Relaxed point defects in Bi12SnO20 (I23)

Each is one defect in a periodic cell, named by the atoms that it adds and removes. Nearby atoms may have rearranged, and its site needn't be the most stable one. Unless it was free, the lattice is the bulk crystal's, which may come from another functional.

F in place of one O atom (Bi24FO39Sn2, charge +1), relaxed in r2SCAN:
66
Lattice="0 0 -10.2597 0 10.2597 0 10.2597 0 0" pbc="T T T"
Sn 0.009 0.01 -10.25
O 6.487 2.578 -10.151
Bi 8.44 6.972 -10.123
O 3.75 7.718 -10.12
O 1.171 9.105 -9.16
O 9.102 1.103 -9.094
O 2.544 5.033 -8.898
O 7.709 5.237 -8.911
Bi 7.063 10.127 -8.479
Bi 3.453 0.001 -8.419
Bi 5.28 3.318 -8.425
Bi 4.961 6.921 -8.415
F 1.943 1.94 -8.32
O 8.326 8.312 -8.319
O 5.208 8.915 -7.767
O 5.033 1.363 -7.716
O 0.111 6.49 -7.684
O 10.133 3.76 -7.609
O 7.078 3.193 -7.077
O 3.184 7.078 -7.065
Bi 10.123 8.441 -6.967
Bi 8.392 5.016 -6.949
Bi 1.835 5.283 -6.944
Bi 0.002 1.841 -6.807
O 7.718 0.139 -6.51
O 2.654 10.132 -6.501
O 3.984 3.983 -6.274
O 6.231 6.287 -6.286
Bi 6.926 1.846 -5.299
O 8.899 7.714 -5.251
O 1.363 2.543 -5.229
Bi 3.31 8.394 -5.242
O 8.919 2.494 -5.053
Sn 5.122 5.124 -5.136
Bi 3.318 1.837 -4.981
O 1.346 7.713 -5.022
Bi 6.946 8.414 -4.983
O 6.288 3.974 -4.03
O 3.974 6.232 -3.972
O 2.578 0.112 -3.771
O 7.67 10.139 -3.774
Bi 1.845 4.959 -3.335
Bi 8.414 5.277 -3.313
Bi 0.134 8.439 -3.286
Bi 10.13 1.778 -3.194
O 3.197 3.184 -3.184
O 7.056 7.055 -3.204
O 5.242 1.35 -2.551
O 10.141 6.484 -2.59
O 0.144 3.747 -2.538
O 5.01 8.899 -2.546
O 8.316 1.938 -1.931
Bi 5.02 3.313 -1.868
O 1.942 8.327 -1.948
Bi 6.971 0.136 -1.821
Bi 5.276 6.946 -1.846
Bi 3.292 10.123 -1.821
O 7.711 5.006 -1.363
O 2.494 5.209 -1.343
O 1.101 1.165 -1.16
O 9.132 9.124 -1.127
O 3.763 2.654 -0.128
Bi 8.439 3.291 -0.136
Bi 1.78 7.066 -0.132
O 6.484 7.667 -0.118
Bi 1.846 3.455 0

F in place of one O atom (Bi24FO39Sn2, charge -1), loosely relaxed in r2SCAN:
66
Lattice="0 0 -10.2597 0 10.2597 0 10.2597 0 0" pbc="T T T"
Bi 1.807 3.276 -10.226
Sn 0.164 0.165 -10.094
O 6.475 2.641 -10.148
Bi 8.464 7.061 -10.053
O 3.774 7.667 -10.108
O 9.006 1.144 -9.074
O 1.188 9.008 -9.117
O 2.461 5.079 -8.969
O 7.727 5.289 -8.869
O 1.471 1.473 -8.786
Bi 5.216 3.259 -8.461
Bi 6.986 10.106 -8.454
Bi 3.276 0.035 -8.45
Bi 4.984 6.937 -8.421
O 8.337 8.311 -8.217
O 5.079 1.292 -7.793
O 10.201 3.777 -7.654
O 5.235 8.873 -7.68
O 0.111 6.479 -7.622
F 3.038 3.039 -7.222
O 7.084 3.177 -7.089
O 3.169 7.083 -7.083
Bi 0.03 1.808 -6.982
Bi 1.795 5.22 -7.003
Bi 8.329 5.004 -6.884
Bi 10.165 8.433 -6.914
O 7.67 0.157 -6.488
O 2.604 10.203 -6.483
O 6.416 6.292 -6.114
Bi 6.938 1.84 -5.275
Bi 3.375 8.329 -5.256
O 1.288 2.463 -5.181
Sn 5.024 5.023 -5.235
O 8.949 7.744 -5.193
Bi 3.255 1.796 -5.041
O 8.872 2.581 -5.021
O 1.387 7.731 -4.974
Bi 6.967 8.365 -4.963
O 4.139 6.415 -3.969
O 2.637 0.112 -3.781
O 6.291 4.143 -3.841
O 7.705 10.219 -3.767
Bi 10.103 1.805 -3.271
Bi 1.838 4.983 -3.32
Bi 8.366 5.297 -3.291
O 3.174 3.169 -3.176
Bi 0.205 8.465 -3.2
O 7.171 7.173 -3.087
O 0.152 3.773 -2.589
O 10.217 6.493 -2.554
O 5.286 1.391 -2.531
O 5.064 8.946 -2.519
O 2.042 8.337 -1.951
O 8.309 2.042 -1.92
Bi 5.001 3.376 -1.929
Bi 5.294 6.966 -1.893
Bi 7.058 0.206 -1.796
Bi 3.346 10.164 -1.829
O 2.58 5.237 -1.387
O 1.142 1.187 -1.251
O 7.742 5.066 -1.311
O 9.256 9.259 -1.002
Bi 1.804 6.986 -0.155
O 3.776 2.605 -0.054
Bi 8.43 3.346 -0.093
O 6.49 7.703 -0.042

F in place of one O atom (Bi24FO39Sn2, atomic moments summing to 0.7 μB), loosely relaxed in r2SCAN:
66
Lattice="0 0 -10.2597 0 10.2597 0 10.2597 0 0" pbc="T T T"
O 6.511 2.56 -10.191
O 3.766 7.682 -10.169
Bi 1.837 3.273 -10.106
Bi 8.443 6.944 -10.095
O 9.123 1.131 -9.123
O 1.135 9.112 -9.115
O 2.537 5.026 -8.897
O 7.703 5.219 -8.883
Bi 3.287 0.133 -8.478
Bi 6.96 10.083 -8.456
O 1.953 1.929 -8.351
Bi 5.314 3.299 -8.44
Bi 4.936 6.927 -8.385
O 8.293 8.29 -8.31
O 5.024 1.346 -7.75
O 10.16 3.755 -7.676
O 0.075 6.472 -7.654
O 5.216 8.892 -7.721
O 7.092 3.148 -7.084
O 3.141 7.096 -7.081
Bi 0.165 1.785 -6.991
Bi 1.822 5.267 -6.954
Bi 10.075 8.432 -6.957
Bi 8.427 4.945 -6.944
O 7.643 0.063 -6.49
O 2.596 10.167 -6.509
O 4.016 3.974 -6.307
O 6.195 6.293 -6.265
Bi 6.993 1.819 -5.27
O 1.428 2.554 -5.345
Bi 3.262 8.448 -5.288
O 8.851 7.702 -5.241
O 8.963 2.477 -5.062
Sn 5.111 5.107 -5.129
Bi 3.371 1.867 -5.028
O 1.313 7.756 -5.02
Bi 6.89 8.408 -4.997
O 6.286 4.009 -3.997
O 3.856 6.17 -4.012
O 2.596 0.164 -3.783
O 7.626 10.113 -3.774
Bi 10.248 1.733 -3.336
Bi 1.937 5.048 -3.309
Bi 8.405 5.342 -3.28
Bi 0.058 8.501 -3.277
O 3.219 3.236 -3.232
O 7.038 7.04 -3.21
O 5.273 1.387 -2.575
O 4.994 8.866 -2.558
O 10.097 6.529 -2.503
O 8.403 1.906 -1.963
F 0.15 4.024 -2.031
Bi 5.019 3.329 -1.853
O 1.9 8.379 -1.948
Bi 6.996 0.181 -1.814
Bi 5.256 6.948 -1.778
Bi 3.292 10.119 -1.83
O 2.648 5.331 -1.385
O 7.675 5.01 -1.349
O 1.173 1.124 -1.121
O 9.104 9.12 -1.12
Bi 8.471 3.262 -0.174
Bi 1.797 7.003 -0.183
O 3.793 2.592 -0.127
O 6.489 7.663 -0.102
Sn 0.004 10.255 -0.002

F in place of one O atom (Bi24FO39Sn2, charge +1), loosely relaxed in HSE06:
66
Lattice="0 0 -10.2597 0 10.2597 0 10.2597 0 0" pbc="T T T"
O 6.525 2.614 -10.155
Bi 8.458 6.951 -10.158
O 3.756 7.679 -10.201
Bi 1.866 3.316 -10.062
O 9.14 1.138 -9.118
O 1.15 9.138 -9.129
O 2.533 5.057 -8.865
O 7.761 5.214 -8.942
Bi 5.385 3.311 -8.482
Bi 7.014 10.09 -8.47
Bi 3.32 0.204 -8.398
Bi 4.935 6.951 -8.378
O 8.33 8.303 -8.37
O 1.996 1.992 -8.27
O 5.279 8.903 -7.754
O 5.059 1.401 -7.729
O 0.112 6.525 -7.652
O 10.196 3.82 -7.607
O 7.152 3.155 -7.115
O 3.153 7.148 -7.108
Bi 8.41 4.988 -6.99
Bi 1.783 5.383 -6.956
Bi 10.079 8.492 -7.005
Bi 0.203 1.863 -6.947
O 7.685 0.064 -6.513
O 6.221 6.273 -6.412
O 2.663 10.192 -6.442
F 4.213 4.207 -6.057
Bi 6.955 1.883 -5.332
O 8.867 7.766 -5.281
Bi 3.278 8.405 -5.274
O 1.4 2.531 -5.206
O 1.322 7.758 -5.051
Bi 6.933 8.484 -5.109
O 8.907 2.508 -4.99
Bi 3.31 1.779 -4.882
Sn 5.421 5.418 -4.847
O 6.278 3.852 -4.051
O 3.852 6.212 -3.993
O 2.616 0.107 -3.74
O 7.64 10.026 -3.733
O 6.676 6.674 -3.59
Bi 10.09 1.793 -3.251
Bi 1.886 4.93 -3.311
Bi 8.493 5.153 -3.329
Bi 0.106 8.454 -3.311
O 3.157 3.148 -3.114
O 0.065 3.751 -2.581
O 10.03 6.531 -2.623
O 5.215 1.32 -2.507
O 4.983 8.862 -2.497
O 1.896 8.327 -1.96
O 8.302 1.896 -1.938
Bi 4.99 3.272 -1.855
Bi 6.954 0.106 -1.811
Bi 5.156 6.931 -1.772
Bi 3.26 10.075 -1.773
O 7.769 4.982 -1.399
O 2.509 5.274 -1.36
O 1.138 1.148 -1.127
O 9.13 9.13 -1.137
Bi 8.494 3.256 -0.187
Bi 1.796 7.011 -0.172
O 6.532 7.636 -0.234
O 3.823 2.658 -0.07
Sn 0.005 0.004 -0.001

F in place of one O atom (Bi24FO39Sn2, atomic moments summing to 0.8 μB), loosely relaxed in HSE06:
66
Lattice="0 0 -10.2597 0 10.2597 0 10.2597 0 0" pbc="T T T"
O 6.526 2.598 -10.191
O 3.757 7.627 -10.153
Bi 1.823 3.269 -10.107
Bi 8.434 6.976 -10.087
O 9.129 1.15 -9.135
O 1.124 9.131 -9.11
O 2.432 5.043 -8.908
O 7.729 5.231 -8.898
Bi 5.326 3.283 -8.537
Bi 6.963 10.093 -8.457
Bi 3.268 0.154 -8.434
Bi 4.957 6.949 -8.429
O 1.917 1.92 -8.339
O 8.314 8.325 -8.308
O 5.039 1.355 -7.82
O 5.238 8.892 -7.755
O 0.065 6.531 -7.667
O 10.164 3.794 -7.615
O 7.083 3.161 -7.1
O 3.158 7.083 -7.1
Bi 0.149 1.826 -6.99
Bi 1.718 5.331 -6.979
Bi 10.073 8.481 -6.972
Bi 8.342 4.962 -6.933
O 7.628 0.11 -6.504
F 3.753 3.767 -6.493
O 2.646 10.166 -6.465
O 6.332 6.308 -6.227
Bi 6.946 1.831 -5.302
Bi 3.325 8.341 -5.298
O 1.349 2.431 -5.215
O 8.9 7.774 -5.23
Sn 5.125 5.121 -5.138
O 8.891 2.502 -5.02
O 1.358 7.732 -5.033
Bi 6.935 8.398 -4.966
Bi 3.28 1.72 -4.931
O 4.028 6.326 -3.958
O 6.306 4.03 -3.925
O 7.632 10.175 -3.775
O 2.595 0.068 -3.73
Bi 10.091 1.801 -3.295
Bi 1.831 4.955 -3.312
Bi 8.4 5.293 -3.322
Bi 0.171 8.435 -3.285
O 3.16 3.158 -3.176
O 7.094 7.094 -3.165
O 0.108 3.755 -2.629
O 10.174 6.485 -2.626
O 5.229 1.361 -2.53
O 5.026 8.898 -2.49
O 8.321 1.952 -1.943
Bi 4.962 3.326 -1.916
Bi 5.292 6.937 -1.86
O 1.951 8.315 -1.938
Bi 6.974 0.172 -1.825
Bi 3.287 10.073 -1.781
O 7.774 5.028 -1.359
O 2.502 5.24 -1.369
O 1.15 1.124 -1.128
O 9.126 9.127 -1.133
Bi 8.478 3.287 -0.185
Bi 1.801 6.964 -0.168
O 3.794 2.647 -0.09
O 6.482 7.631 -0.085
Sn 0 0 0

F in place of one O atom (Bi24FO39Sn2, charge -1), relaxed in HSE06:
66
Lattice="0 0 -10.2597 0 10.2597 0 10.2597 0 0" pbc="T T T"
Bi 1.803 3.272 -10.185
Sn 0.146 0.147 -10.112
O 6.485 2.684 -10.148
O 3.758 7.634 -10.115
Bi 8.451 7.059 -10.048
O 9.034 1.128 -9.068
O 1.192 9.036 -9.132
O 2.407 5.099 -8.962
O 7.774 5.28 -8.867
O 1.503 1.504 -8.755
Bi 3.272 0.075 -8.452
Bi 5.229 3.263 -8.47
Bi 6.991 10.104 -8.467
Bi 4.959 6.958 -8.435
O 8.341 8.316 -8.236
O 5.097 1.299 -7.848
O 5.237 8.882 -7.732
O 10.238 3.779 -7.605
O 0.112 6.489 -7.581
F 3.054 3.057 -7.204
O 7.094 3.177 -7.082
O 3.177 7.093 -7.083
Bi 0.072 1.807 -6.986
Bi 1.787 5.233 -6.996
Bi 8.33 4.989 -6.884
Bi 10.141 8.434 -6.913
O 7.636 0.15 -6.503
O 2.654 10.24 -6.48
O 6.45 6.273 -6.092
Bi 6.952 1.825 -5.3
Bi 3.376 8.329 -5.271
O 1.296 2.408 -5.16
Sn 5.035 5.034 -5.225
O 8.939 7.779 -5.201
Bi 3.263 1.787 -5.028
O 8.881 2.526 -5.022
O 1.389 7.776 -4.984
Bi 6.954 8.341 -4.965
O 4.162 6.448 -3.988
O 2.679 0.112 -3.771
O 6.271 4.167 -3.807
O 7.66 10.201 -3.771
Bi 10.102 1.793 -3.266
Bi 1.823 4.958 -3.305
Bi 8.341 5.295 -3.304
O 3.175 3.178 -3.166
Bi 0.21 8.451 -3.202
O 7.146 7.148 -3.112
O 0.147 3.757 -2.62
O 10.198 6.489 -2.598
O 5.276 1.392 -2.486
O 5.055 8.936 -2.487
O 8.312 2.023 -1.916
Bi 4.987 3.375 -1.929
Bi 5.292 6.956 -1.918
O 2.022 8.341 -1.947
Bi 7.056 0.212 -1.808
Bi 3.347 10.138 -1.826
O 2.525 5.238 -1.379
O 7.776 5.057 -1.321
O 1.127 1.192 -1.223
O 9.246 9.248 -1.012
Bi 1.791 6.992 -0.157
Bi 8.433 3.347 -0.118
O 6.486 7.659 -0.059
O 3.777 2.656 -0.017
